Relaxed surfaces of Sb4Se5Ta31 (P4)

Miller indices refer to the conventional cell with roughly a = 7.6 Å, c = 13.2 Å. A slab's termination, or an adsorbate's site, needn't be the most stable one. Unless it was free, the lattice is the bulk crystal's, which may come from another functional.

A (001) slab (4 Sb, 5 Se and 31 Ta atoms), relaxed in r2SCAN with the first 20 atoms held:
40
Lattice="7.5867 0 0 0 7.5867 0 0 0 26.228" pbc="T T F"
Ta 5.313 0.759 10.548
Ta 0.759 2.273 10.548
Ta 6.828 5.313 10.548
Ta 2.273 6.828 10.548
Ta 3.793 3.793 10.61
Ta 0 0 12.147
Ta 3.032 1.512 12.145
Ta 6.075 3.032 12.145
Ta 1.512 4.554 12.145
Ta 4.554 6.075 12.145
Ta 5.317 0.753 13.773
Ta 0.753 2.269 13.773
Ta 3.793 3.793 13.758
Ta 6.834 5.317 13.773
Ta 2.269 6.834 13.773
Ta 3.043 1.504 15.334
Ta 6.082 3.043 15.334
Ta 1.504 4.543 15.334
Ta 4.543 6.082 15.334
Ta 0 0 15.426
Sb 5.3 0.741 7.455
Sb 0.741 2.286 7.455
Sb 6.846 5.3 7.455
Sb 2.286 6.846 7.455
Se 3.793 3.793 7.83
Ta 0 0 9.009
Ta 3.041 1.545 9.003
Ta 6.042 3.041 9.003
Ta 1.545 4.546 9.003
Ta 4.546 6.042 9.003
Ta 5.297 0.76 16.966
Ta 0.76 2.29 16.966
Ta 3.793 3.793 16.961
Ta 6.827 5.297 16.966
Ta 2.29 6.827 16.966
Se 2.944 1.495 18.216
Se 6.092 2.944 18.216
Se 1.495 4.642 18.216
Se 4.642 6.092 18.216
Ta 0 0 18.341

A (130) slab (20 Sb, 25 Se and 155 Ta atoms), relaxed in r2SCAN:
200
Lattice="13.1164 0 0 0 23.9912 0 0 0 24.6159" pbc="T T F"
Sb 0.632 16.789 6.708
Sb 0.502 2.357 6.757
Sb 0.494 21.614 6.761
Se 10.169 4.755 6.943
Se 10.214 9.669 6.928
Se 0.879 12.001 6.907
Sb 0.356 7.206 7.008
Se 10.201 19.186 7.022
Se 10.229 14.387 7.068
Ta 10.711 23.972 7.264
Ta 1.718 4.76 7.602
Ta 9.539 7.222 7.643
Ta 1.738 9.626 7.623
Ta 1.727 14.383 7.619
Ta 1.71 19.203 7.635
Ta 1.732 23.982 7.563
Ta 9.42 2.322 7.671
Ta 3.236 2.388 7.711
Ta 7.706 4.805 7.7
Ta 3.206 7.189 7.709
Ta 7.75 9.555 7.723
Ta 3.366 11.997 7.719
Ta 9.286 11.99 7.665
Ta 3.256 16.797 7.73
Ta 9.278 16.796 7.655
Ta 7.688 19.218 7.724
Ta 3.219 21.598 7.721
Ta 9.409 21.632 7.693
Ta 7.909 23.982 7.669
Ta 4.72 0.003 7.811
Ta 6.343 2.4 7.796
Ta 4.693 4.793 7.781
Ta 6.365 7.182 7.803
Ta 4.703 9.553 7.788
Ta 6.345 11.975 7.804
Ta 4.681 14.405 7.802
Ta 7.698 14.399 7.77
Ta 6.317 16.799 7.789
Ta 4.679 19.217 7.794
Ta 6.336 21.607 7.808
Ta 11.338 7.177 9.595
Se 10.78 16.852 9.73
Sb 13.009 23.986 9.662
Ta 1.411 2.407 9.846
Sb 13.034 4.82 9.759
Ta 9.755 9.496 9.844
Sb 13.025 9.554 9.771
Ta 1.435 11.968 9.808
Se 10.737 11.966 9.771
Sb 13.019 14.406 9.768
Ta 1.425 16.828 9.824
Se 0.222 19.204 9.78
Ta 9.744 23.98 9.821
Se 10.756 2.465 9.878
Ta 9.715 4.888 9.866
Ta 1.474 7.19 9.86
Ta 9.755 14.413 9.941
Ta 9.583 19.175 9.903
Se 10.77 21.51 9.896
Ta 1.408 21.575 9.85
Ta 3.053 0.004 10.001
Ta 7.976 2.419 10.001
Ta 3.048 4.785 10.015
Ta 8.06 7.187 9.986
Ta 3.052 9.583 10.01
Ta 7.976 11.978 10.022
Ta 3.038 14.395 10.002
Ta 7.953 16.792 10.016
Ta 3.073 19.209 10.014
Ta 7.983 21.596 10.037
Ta 6.376 23.982 10.038
Ta 4.703 2.394 10.057
Ta 6.326 4.809 10.064
Ta 4.692 7.185 10.058
Ta 6.348 9.563 10.082
Ta 4.713 11.98 10.085
Ta 6.32 14.4 10.106
Ta 4.683 16.805 10.076
Ta 6.309 19.211 10.083
Ta 4.7 21.606 10.063
Ta 9.841 7.187 12.157
Ta 1.35 0.042 12.27
Ta 4.663 0.012 12.303
Se 10.78 0.05 12.284
Se 0.238 2.399 12.308
Ta 3.027 2.399 12.308
Ta 6.394 2.399 12.308
Ta 9.648 2.399 12.308
Se 10.78 4.748 12.332
Ta 1.35 4.757 12.346
Ta 4.663 4.786 12.313
Ta 8.031 4.805 12.314
Ta 2.969 7.175 12.315
Ta 6.404 7.169 12.295
Sb 13.007 7.175 12.251
Ta 1.356 9.595 12.34
Ta 4.653 9.567 12.311
Ta 8.036 9.593 12.309
Se 10.757 9.645 12.332
Ta 2.972 11.987 12.299
Ta 6.389 11.992 12.299
Sb 13.048 12.007 12.297
Ta 9.792 12.078 12.311
Ta 1.401 14.395 12.308
Ta 4.65 14.395 12.308
Ta 8.14 14.395 12.308
Ta 11.406 14.395 12.308
Ta 9.792 16.711 12.305
Ta 2.972 16.803 12.317
Ta 6.389 16.797 12.317
Sb 13.048 16.783 12.319
Se 10.757 19.145 12.284
Ta 1.356 19.195 12.276
Ta 4.653 19.223 12.305
Ta 8.036 19.196 12.307
Ta 2.969 21.615 12.301
Ta 6.404 21.62 12.321
Ta 8.031 23.984 12.302
Sb 13.007 21.614 12.365
Ta 9.841 21.603 12.459
Ta 6.309 9.579 14.532
Ta 4.683 11.984 14.54
Ta 6.32 14.389 14.51
Ta 4.713 16.809 14.531
Ta 6.348 19.226 14.534
Ta 3.048 0.013 14.6
Ta 4.703 2.404 14.559
Ta 7.976 2.38 14.614
Ta 3.053 4.795 14.615
Ta 6.376 4.807 14.578
Ta 4.7 7.184 14.553
Ta 7.983 7.194 14.579
Ta 3.073 9.581 14.602
Ta 7.953 11.997 14.6
Ta 3.038 14.394 14.614
Ta 7.976 16.811 14.594
Ta 3.052 19.207 14.606
Ta 4.692 21.604 14.558
Ta 8.06 21.603 14.63
Ta 6.326 23.98 14.551
Se 10.756 2.333 14.738
Se 10.77 7.279 14.72
Ta 9.583 9.614 14.712
Ta 9.755 14.376 14.675
Ta 9.715 23.902 14.75
Ta 1.411 2.391 14.769
Ta 9.744 4.809 14.795
Ta 1.408 7.214 14.766
Se 0.222 9.586 14.836
Ta 1.425 11.962 14.792
Sb 13.019 14.384 14.848
Ta 1.435 16.821 14.808
Se 10.737 16.824 14.845
Sb 13.025 19.236 14.845
Ta 9.755 19.293 14.771
Ta 1.474 21.6 14.756
Se 10.78 11.938 14.885
Sb 13.034 23.969 14.857
Sb 13.009 4.804 14.954
Ta 11.338 21.612 15.021
Ta 4.693 0.005 16.835
Ta 6.343 2.399 16.819
Ta 4.72 4.795 16.805
Ta 6.336 7.182 16.808
Ta 4.679 9.572 16.822
Ta 6.317 11.99 16.826
Ta 4.681 14.385 16.814
Ta 7.698 14.39 16.846
Ta 6.345 16.814 16.812
Ta 4.703 19.237 16.828
Ta 6.365 21.608 16.813
Ta 3.236 2.41 16.905
Ta 9.42 2.476 16.945
Ta 7.909 4.808 16.947
Ta 3.219 7.191 16.895
Ta 9.409 7.157 16.923
Ta 7.688 9.572 16.892
Ta 3.256 11.993 16.886
Ta 3.366 16.792 16.897
Ta 7.75 19.234 16.893
Ta 3.206 21.601 16.906
Ta 7.706 23.985 16.916
Ta 1.718 0.038 17.014
Ta 1.71 9.586 16.981
Ta 9.278 11.994 16.961
Ta 1.727 14.406 16.996
Ta 9.286 16.799 16.951
Ta 1.738 19.163 16.993
Ta 9.539 21.567 16.972
Ta 1.732 4.807 17.053
Ta 10.711 4.817 17.352
Se 10.229 14.403 17.548
Se 10.201 9.603 17.594
Sb 0.356 21.584 17.608
Se 10.169 0.043 17.673
Se 0.879 16.788 17.709
Se 10.214 19.12 17.688
Sb 0.502 2.442 17.859
Sb 0.494 7.176 17.854
Sb 0.632 12 17.908

A (100) slab (8 Sb, 10 Se and 62 Ta atoms), relaxed in r2SCAN with the first 32 atoms held:
80
Lattice="7.5867 0 0 0 13.1164 0 0 0 29.3144" pbc="T T F"
Ta 0 1.588 12.004
Ta 0 4.703 12.004
Ta 0 7.983 12.004
Ta 0 11.334 12.004
Ta 2.221 9.613 12.741
Sb 2.25 0.006 12.754
Ta 2.273 3.105 12.763
Ta 2.269 6.329 12.757
Ta 4.53 1.54 13.54
Ta 4.554 4.702 13.516
Ta 4.543 7.89 13.509
Se 4.513 10.656 13.549
Ta 6.85 9.613 14.225
Sb 6.836 0.006 14.254
Ta 6.828 3.105 14.278
Ta 6.834 6.329 14.273
Ta 1.512 4.702 15.037
Ta 1.504 7.89 15.048
Ta 1.536 1.54 15.061
Se 1.545 10.656 15.078
Se 3.793 0.359 15.798
Ta 3.793 3.166 15.798
Ta 3.793 6.314 15.798
Ta 3.793 9.484 15.798
Ta 6.051 1.54 16.535
Ta 6.082 7.89 16.548
Se 6.042 10.656 16.517
Ta 6.075 4.702 16.558
Sb 0.75 0.006 17.341
Ta 0.759 3.105 17.317
Ta 0.753 6.329 17.322
Ta 0.736 9.613 17.37
Se 1.759 10.187 7.05
Se 3.938 0.848 7.66
Ta 1.482 1.942 7.709
Ta 1.297 4.808 7.764
Ta 1.295 7.808 7.809
Ta 3.687 3.394 8.279
Ta 3.649 6.369 8.344
Ta 3.763 9.326 8.349
Se 6.038 10.357 8.515
Ta 6.079 1.786 8.89
Ta 6.045 4.724 8.998
Ta 6.111 7.742 9.021
Sb 0.654 13.085 9.562
Ta 0.681 9.716 9.757
Ta 0.76 3.157 9.871
Ta 0.74 6.306 9.932
Ta 3.064 1.496 10.354
Se 3.056 10.682 10.426
Ta 3.029 7.928 10.544
Ta 3.043 4.746 10.584
Sb 5.357 13.11 11.094
Ta 5.298 3.093 11.221
Ta 5.445 9.722 11.209
Ta 5.317 6.337 11.292
Ta 3.045 4.713 18.047
Ta 3.065 1.506 18.144
Ta 3.072 7.915 18.072
Se 3.037 10.679 18.146
Ta 5.33 3.089 18.787
Ta 5.332 6.333 18.766
Ta 5.406 9.761 18.946
Sb 5.35 12.999 18.941
Ta 0.011 4.706 19.491
Ta 7.578 7.988 19.467
Ta 0.032 1.537 19.644
Ta 0.234 11.317 19.74
Ta 2.365 3.173 20.268
Ta 2.319 6.355 20.25
Ta 2.205 9.426 20.338
Sb 2.201 0.263 20.922
Ta 4.658 4.733 20.978
Ta 4.677 7.801 20.995
Ta 4.616 1.643 21.051
Ta 6.809 3.204 21.546
Ta 6.945 6.358 21.497
Ta 6.839 9.604 21.478
Se 4.286 10.292 21.636
Sb 6.707 13.039 21.975

A (110) slab (8 Sb, 10 Se and 62 Ta atoms), relaxed in r2SCAN:
80
Lattice="10.7292 0 0 0 13.1164 0 0 0 24.5671" pbc="T T F"
Se 9.416 10.007 7.052
Sb 4.176 13.108 7.418
Ta 9.862 1.973 7.636
Ta 9.942 7.614 7.695
Ta 4.309 3.179 7.76
Ta 9.904 4.745 7.766
Ta 4.452 6.391 7.836
Sb 7.514 0.375 7.917
Ta 4.468 9.587 7.899
Se 2.06 10.443 8.238
Ta 7.396 9.279 8.499
Ta 2.116 1.647 8.553
Ta 7.654 3.217 8.61
Ta 2.234 4.702 8.624
Ta 7.599 6.327 8.65
Ta 2.194 7.797 8.65
Ta 5.789 11.351 9.429
Se 0.024 0.327 9.478
Ta 5.449 1.525 9.524
Ta 10.701 9.527 9.465
Ta 5.362 4.707 9.7
Ta 0.058 3.141 9.788
Ta 0.075 6.286 9.828
Ta 5.381 8.002 9.806
Se 8.507 10.753 10.447
Sb 3.323 12.974 10.54
Ta 8.618 1.47 10.587
Ta 3.379 9.905 10.609
Ta 3.245 3.014 10.704
Ta 3.244 6.377 10.746
Ta 8.606 7.964 10.693
Ta 8.6 4.705 10.757
Se 1.05 10.749 11.596
Ta 1.104 1.375 11.733
Ta 6.461 3.04 11.738
Ta 1.107 8.018 11.723
Sb 6.458 13.098 11.718
Ta 1.103 4.681 11.826
Ta 6.456 6.358 11.771
Ta 6.451 9.742 11.811
Ta 4.262 4.681 12.741
Ta 4.26 1.375 12.834
Ta 9.633 3.04 12.829
Ta 9.638 6.358 12.796
Ta 4.257 8.018 12.844
Ta 9.643 9.742 12.757
Sb 9.636 13.098 12.849
Se 4.314 10.749 12.971
Ta 7.494 4.705 13.81
Ta 2.121 6.377 13.821
Ta 2.12 3.014 13.863
Ta 7.487 7.964 13.874
Ta 7.475 1.47 13.98
Ta 1.985 9.905 13.958
Sb 2.041 12.974 14.027
Se 7.587 10.753 14.12
Ta 5.29 6.286 14.739
Ta 5.306 3.141 14.779
Ta 10.713 8.002 14.761
Ta 0.003 4.707 14.867
Ta 10.645 1.525 15.043
Se 5.34 0.327 15.089
Ta 5.393 9.527 15.102
Ta 10.304 11.351 15.138
Ta 3.131 4.702 15.943
Ta 8.495 6.327 15.917
Ta 3.17 7.797 15.917
Ta 3.249 1.647 16.014
Ta 8.44 3.217 15.957
Ta 8.698 9.279 16.068
Se 3.305 10.443 16.329
Sb 8.58 0.375 16.65
Ta 0.913 6.391 16.731
Ta 0.897 9.587 16.668
Ta 1.055 3.179 16.807
Ta 6.189 4.745 16.802
Ta 6.232 1.973 16.931
Ta 6.152 7.614 16.873
Sb 1.188 13.108 17.149
Se 6.678 10.007 17.515

A (130) slab (20 Sb, 25 Se and 155 Ta atoms), relaxed in r2SCAN:
200
Lattice="13.1164 0 0 0 23.9912 0 0 0 29.1753" pbc="T T F"
Ta 9.396 21.634 8.018
Sb 0.652 14.395 8.986
Sb 0.398 19.265 9.129
Sb 0.418 23.919 9.097
Se 10.16 2.338 9.163
Se 10.237 7.211 9.216
Se 0.892 9.604 9.194
Sb 0.358 4.811 9.271
Se 10.166 11.795 9.321
Se 10.138 16.957 9.315
Ta 11.198 21.63 9.746
Ta 9.422 19.397 9.81
Ta 9.419 23.867 9.798
Ta 1.716 2.357 9.86
Ta 9.539 4.785 9.923
Ta 1.729 7.234 9.911
Ta 1.741 11.983 9.904
Ta 1.699 16.826 9.912
Ta 1.719 21.592 9.906
Ta 4.682 2.394 10.027
Ta 7.72 2.401 9.97
Ta 3.198 4.79 9.977
Ta 7.756 7.128 10.006
Ta 9.324 9.493 9.951
Ta 3.38 9.592 10.007
Ta 3.268 14.402 10
Ta 7.708 16.785 10.025
Ta 4.71 16.859 10.041
Ta 3.199 19.217 9.991
Ta 6.35 19.2 10.032
Ta 3.227 23.977 9.97
Ta 6.335 0.024 10.053
Ta 6.353 4.786 10.088
Ta 4.702 7.151 10.079
Ta 6.385 9.587 10.094
Ta 4.743 11.978 10.078
Ta 7.771 12.067 10.132
Ta 6.146 14.408 10.06
Ta 4.683 21.598 10.081
Ta 7.84 21.611 10.085
Ta 11.336 4.765 11.88
Se 10.517 14.451 11.933
Sb 13.033 2.412 12.006
Sb 12.992 12.037 12.033
Ta 1.425 0.015 12.129
Se 10.752 0.028 12.078
Ta 9.708 2.46 12.113
Ta 1.473 4.788 12.122
Sb 13.021 7.155 12.065
Se 10.729 9.524 12.089
Ta 1.428 9.581 12.094
Ta 1.446 14.436 12.099
Se 0.212 16.794 12.057
Ta 9.593 16.823 12.097
Se 10.746 19.18 12.121
Sb 13.077 21.58 12.093
Ta 9.754 7.065 12.167
Ta 9.759 11.986 12.249
Ta 7.878 14.398 12.194
Ta 1.416 19.161 12.154
Ta 9.704 21.602 12.21
Ta 7.975 0.038 12.27
Ta 3.054 2.385 12.265
Ta 6.33 2.406 12.33
Ta 4.693 4.787 12.334
Ta 8.061 4.776 12.274
Ta 3.052 7.186 12.288
Ta 7.983 9.57 12.309
Ta 3.038 11.994 12.274
Ta 3.076 16.816 12.278
Ta 4.705 19.209 12.326
Ta 7.978 19.189 12.283
Ta 3.059 21.594 12.308
Ta 6.346 21.585 12.349
Ta 4.706 23.983 12.325
Ta 6.354 7.159 12.364
Ta 4.723 9.582 12.379
Ta 6.338 12.004 12.394
Ta 4.684 14.411 12.371
Ta 6.312 16.819 12.351
Se 10.79 2.332 14.55
Ta 9.827 4.772 14.47
Sb 13.015 4.786 14.516
Ta 9.8 14.324 14.525
Se 10.732 16.774 14.511
Se 0.262 0 14.588
Ta 3.046 0 14.588
Ta 6.381 0 14.588
Ta 9.65 0 14.588
Ta 1.381 2.361 14.566
Ta 4.653 2.391 14.57
Ta 8.026 2.399 14.587
Ta 2.978 4.782 14.586
Ta 6.397 4.768 14.577
Ta 1.368 7.204 14.612
Ta 4.651 7.166 14.586
Ta 8.026 7.187 14.616
Ta 2.958 9.584 14.586
Ta 6.41 9.587 14.591
Sb 13.024 9.61 14.605
Ta 1.392 11.996 14.588
Ta 4.631 11.996 14.588
Ta 8.133 11.996 14.588
Ta 11.375 11.996 14.588
Ta 2.958 14.407 14.589
Ta 6.41 14.404 14.584
Sb 13.024 14.382 14.57
Ta 1.368 16.787 14.563
Ta 4.651 16.825 14.589
Ta 8.026 16.804 14.559
Ta 2.978 19.21 14.59
Ta 6.397 19.223 14.598
Ta 1.381 21.63 14.609
Ta 4.653 21.6 14.606
Ta 8.026 21.592 14.588
Se 10.79 21.66 14.625
Se 10.732 7.218 14.664
Ta 9.8 9.667 14.65
Ta 9.827 19.219 14.706
Sb 13.015 19.205 14.66
Ta 6.346 2.406 16.826
Ta 4.705 4.782 16.85
Ta 6.312 7.172 16.824
Ta 4.684 9.58 16.804
Ta 6.338 11.987 16.781
Ta 4.723 14.409 16.796
Ta 6.354 16.832 16.812
Ta 4.693 19.204 16.841
Ta 6.33 21.585 16.845
Ta 4.706 0.008 16.851
Ta 3.059 2.397 16.867
Ta 7.978 4.803 16.892
Ta 3.076 7.175 16.897
Ta 3.038 11.997 16.901
Ta 9.759 12.005 16.926
Ta 7.983 14.421 16.866
Ta 3.052 16.805 16.887
Ta 8.061 19.215 16.901
Ta 3.054 21.606 16.911
Ta 7.975 23.953 16.905
Ta 9.704 2.39 16.965
Ta 1.416 4.83 17.021
Ta 7.878 9.593 16.981
Ta 9.754 16.926 17.008
Ta 1.425 23.976 17.046
Sb 13.077 2.411 17.083
Se 10.746 4.811 17.055
Se 0.212 7.197 17.119
Ta 9.593 7.168 17.078
Ta 1.446 9.555 17.076
Sb 12.992 11.954 17.142
Ta 1.428 14.41 17.081
Se 10.729 14.467 17.086
Sb 13.021 16.836 17.11
Ta 1.473 19.203 17.053
Ta 9.708 21.532 17.062
Se 10.752 23.963 17.097
Se 10.517 9.541 17.242
Sb 13.033 21.579 17.169
Ta 11.336 19.226 17.295
Ta 7.771 11.924 19.044
Ta 4.683 2.394 19.094
Ta 7.84 2.38 19.09
Ta 6.35 4.791 19.144
Ta 4.71 7.132 19.134
Ta 6.146 9.583 19.115
Ta 4.743 12.014 19.097
Ta 6.385 14.404 19.081
Ta 4.702 16.84 19.096
Ta 6.353 19.205 19.088
Ta 4.682 21.597 19.148
Ta 6.335 23.967 19.122
Ta 3.227 0.015 19.206
Ta 3.199 4.775 19.185
Ta 7.708 7.206 19.15
Ta 3.268 9.589 19.176
Ta 3.38 14.4 19.168
Ta 9.324 14.498 19.224
Ta 7.756 16.863 19.169
Ta 3.198 19.201 19.199
Ta 7.72 21.591 19.206
Ta 1.719 2.399 19.269
Ta 1.699 7.165 19.264
Ta 1.741 12.008 19.271
Ta 1.729 16.757 19.265
Ta 9.539 19.207 19.253
Ta 1.716 21.634 19.316
Ta 9.419 0.124 19.378
Ta 11.198 2.361 19.429
Ta 9.422 4.594 19.365
Se 10.138 7.034 19.86
Se 10.166 12.196 19.854
Sb 0.358 19.181 19.904
Sb 0.398 4.726 20.046
Se 0.892 14.387 19.981
Se 10.237 16.78 19.959
Se 10.16 21.654 20.012
Sb 0.418 0.073 20.079
Sb 0.652 9.596 20.189
Ta 9.396 2.357 21.157

A (120) slab (16 Sb, 20 Se and 124 Ta atoms), relaxed in r2SCAN with the first 56 atoms held:
160
Lattice="13.1164 0 0 0 16.9643 0 0 0 28.1766" pbc="T T F"
Ta 1.54 11.525 11.837
Se 10.656 11.513 11.821
Ta 4.702 11.535 11.869
Ta 7.89 11.522 11.871
Sb 0.006 13.907 12.229
Ta 3.105 13.91 12.205
Ta 6.329 13.913 12.211
Ta 9.613 13.906 12.262
Ta 1.54 16.312 12.531
Ta 4.702 16.28 12.541
Ta 7.89 16.278 12.528
Se 10.656 16.328 12.519
Se 0.359 1.696 12.881
Ta 3.166 1.696 12.881
Ta 6.314 1.696 12.881
Ta 9.484 1.696 12.881
Ta 1.54 4.045 13.231
Se 10.656 4.029 13.243
Ta 4.702 4.077 13.221
Ta 7.89 4.079 13.234
Sb 0.006 6.45 13.533
Ta 9.613 6.451 13.5
Ta 3.105 6.448 13.557
Ta 6.329 6.444 13.551
Ta 1.54 8.832 13.925
Ta 4.702 8.822 13.893
Ta 7.89 8.835 13.891
Se 10.656 8.845 13.941
Sb 0.006 11.223 14.242
Ta 3.105 11.199 14.239
Ta 6.329 11.205 14.236
Ta 9.613 11.256 14.243
Ta 1.588 13.571 14.577
Ta 4.703 13.571 14.577
Ta 7.983 13.571 14.577
Ta 11.334 13.571 14.577
Sb 0.006 15.92 14.913
Ta 3.105 15.944 14.916
Ta 6.329 15.938 14.919
Ta 9.613 15.887 14.912
Ta 1.54 1.346 15.23
Se 10.656 1.334 15.214
Ta 7.89 1.344 15.264
Ta 4.702 1.357 15.262
Sb 0.006 3.728 15.622
Ta 3.105 3.731 15.598
Ta 6.329 3.735 15.604
Ta 9.613 3.727 15.655
Ta 1.54 6.134 15.924
Ta 4.702 6.101 15.934
Ta 7.89 6.099 15.921
Se 10.656 6.149 15.912
Se 0.359 8.482 16.274
Ta 3.166 8.482 16.274
Ta 6.314 8.482 16.274
Ta 9.484 8.482 16.274
Sb 12.473 15.374 6.681
Sb 0.391 2.433 7.479
Ta 9.812 15.218 7.589
Ta 3.237 14.722 7.745
Ta 6.415 14.764 7.771
Ta 1.562 16.831 7.802
Se 10.203 4.87 7.854
Ta 7.941 0.06 7.964
Ta 4.687 16.94 7.977
Ta 11.287 0.515 8.117
Ta 9.277 2.478 8.229
Ta 3.177 2.295 8.253
Sb 0.3 7.176 8.331
Ta 6.325 2.397 8.364
Ta 1.682 4.697 8.552
Ta 4.669 4.738 8.641
Ta 7.721 4.836 8.629
Se 10.264 9.616 8.567
Ta 3.182 7.083 8.943
Ta 9.613 7.134 8.981
Se 0.687 11.846 9.046
Ta 6.343 7.109 9.05
Ta 1.709 9.474 9.229
Ta 4.69 9.434 9.287
Ta 7.757 9.428 9.261
Ta 9.3 11.771 9.601
Ta 3.296 11.873 9.561
Ta 6.354 11.875 9.576
Se 10.623 14.032 9.703
Ta 1.577 14.188 9.754
Ta 4.746 14.306 9.91
Ta 7.91 14.318 9.872
Sb 0.011 16.549 10.115
Ta 3.094 16.623 10.215
Ta 6.333 16.637 10.249
Ta 9.611 16.649 10.186
Ta 1.471 2.037 10.423
Se 10.697 2.097 10.377
Ta 4.709 2.031 10.587
Ta 7.904 2.098 10.589
Sb 13.06 4.449 10.746
Ta 9.671 4.543 10.785
Ta 3.087 4.394 10.9
Ta 6.291 4.437 10.949
Ta 11.304 6.82 11.013
Ta 1.517 6.789 11.121
Ta 4.707 6.777 11.273
Ta 8.004 6.793 11.253
Sb 13.08 9.145 11.424
Ta 9.671 9.092 11.452
Ta 6.31 9.142 11.603
Ta 3.097 9.154 11.559
Ta 4.712 10.868 16.552
Ta 7.876 10.875 16.561
Ta 1.521 10.815 16.708
Se 10.672 10.82 16.684
Ta 6.287 13.248 16.837
Ta 3.078 13.247 16.912
Ta 9.65 13.226 16.943
Sb 13.071 13.203 17.038
Ta 4.727 15.635 17.176
Ta 7.924 15.634 17.213
Ta 1.487 15.623 17.408
Se 10.696 15.608 17.369
Ta 6.337 1.043 17.531
Ta 3.082 1.029 17.581
Ta 9.743 1.121 17.72
Sb 13.057 1.057 17.782
Ta 4.729 3.365 17.88
Ta 8.038 3.395 17.9
Ta 1.502 3.404 18.041
Ta 11.31 3.449 18.035
Ta 6.303 5.728 18.123
Ta 3.156 5.736 18.184
Ta 9.666 5.726 18.42
Sb 13.114 5.801 18.534
Ta 1.706 8.149 18.596
Ta 4.711 8.134 18.631
Ta 7.73 8.059 18.63
Se 10.383 8.255 18.845
Ta 9.26 10.611 18.845
Ta 3.246 10.565 18.879
Ta 6.319 10.574 18.853
Ta 4.669 12.938 19.14
Ta 1.688 12.937 19.242
Ta 7.721 12.95 19.152
Ta 6.348 15.336 19.444
Ta 3.341 15.3 19.521
Ta 9.324 15.281 19.51
Ta 4.708 0.75 19.802
Sb 0.581 10.414 19.784
Se 10.282 12.869 19.778
Ta 1.714 0.707 19.942
Ta 7.81 0.758 19.852
Ta 9.708 3.008 20.117
Ta 6.427 3.103 20.097
Ta 3.226 3.113 20.206
Ta 4.807 5.398 20.332
Ta 7.775 5.49 20.339
Se 0.848 15.213 20.269
Se 10.316 0.494 20.52
Ta 1.978 5.47 20.494
Sb 0.4 3.061 20.892
Se 10.131 5.347 21.138

A (100) slab (8 Sb, 10 Se and 62 Ta atoms), relaxed in r2SCAN with the first 32 atoms held:
80
Lattice="7.5867 0 0 0 13.1164 0 0 0 29.3541" pbc="T T F"
Sb 2.25 0.006 11.994
Ta 2.273 3.105 12.002
Ta 2.269 6.329 11.996
Ta 2.221 9.613 11.98
Ta 4.543 7.89 12.748
Ta 4.53 1.54 12.779
Ta 4.554 4.702 12.755
Se 4.513 10.656 12.788
Sb 6.836 0.006 13.494
Ta 6.828 3.105 13.517
Ta 6.834 6.329 13.513
Ta 6.85 9.613 13.464
Ta 1.536 1.54 14.3
Ta 1.512 4.702 14.276
Ta 1.504 7.89 14.287
Se 1.545 10.656 14.317
Se 3.793 0.359 15.037
Ta 3.793 3.166 15.037
Ta 3.793 6.314 15.037
Ta 3.793 9.484 15.037
Ta 6.051 1.54 15.774
Ta 6.075 4.702 15.798
Ta 6.082 7.89 15.787
Se 6.042 10.656 15.756
Sb 0.75 0.006 16.58
Ta 0.759 3.105 16.557
Ta 0.753 6.329 16.561
Ta 0.736 9.613 16.609
Ta 3.056 1.54 17.294
Ta 3.032 4.702 17.318
Ta 3.043 7.89 17.326
Se 3.074 10.656 17.285
Se 3.991 0.939 6.89
Ta 3.631 3.297 7.745
Ta 3.712 9.071 7.715
Se 6.05 10.258 7.651
Ta 3.648 6.282 7.81
Ta 5.988 1.708 8.266
Ta 5.973 4.67 8.348
Ta 5.943 7.724 8.326
Sb 0.737 0.232 8.528
Ta 0.591 9.413 8.921
Ta 0.762 3.171 9.031
Ta 0.704 6.363 9.054
Ta 3.04 1.482 9.588
Se 2.837 10.65 9.612
Ta 2.994 4.74 9.903
Ta 3.018 7.89 9.898
Ta 5.366 9.76 10.423
Sb 5.364 13.024 10.4
Ta 5.286 3.074 10.529
Ta 5.315 6.307 10.582
Ta 0.217 11.334 10.797
Ta 0.016 1.519 11.172
Ta 7.545 8.019 11.249
Ta 7.578 4.703 11.277
Ta 5.317 6.33 18.049
Ta 5.317 3.092 18.095
Sb 5.307 0.001 18.239
Ta 5.363 9.682 18.15
Ta 7.562 4.727 18.772
Ta 7.57 8.012 18.783
Ta 7.577 1.526 18.903
Ta 7.574 11.302 18.863
Ta 2.276 6.32 19.401
Ta 2.27 3.154 19.456
Ta 2.116 9.726 19.673
Sb 2.235 13.102 19.815
Ta 4.587 4.714 20.334
Ta 4.532 7.755 20.31
Ta 4.508 1.734 20.416
Se 4.475 10.328 20.714
Ta 6.904 9.681 20.88
Ta 6.922 3.24 21.026
Ta 6.93 6.382 20.965
Ta 1.629 4.802 21.523
Ta 1.646 7.777 21.535
Sb 6.754 0.387 21.624
Ta 1.621 1.981 21.693
Se 1.369 10.118 22.364
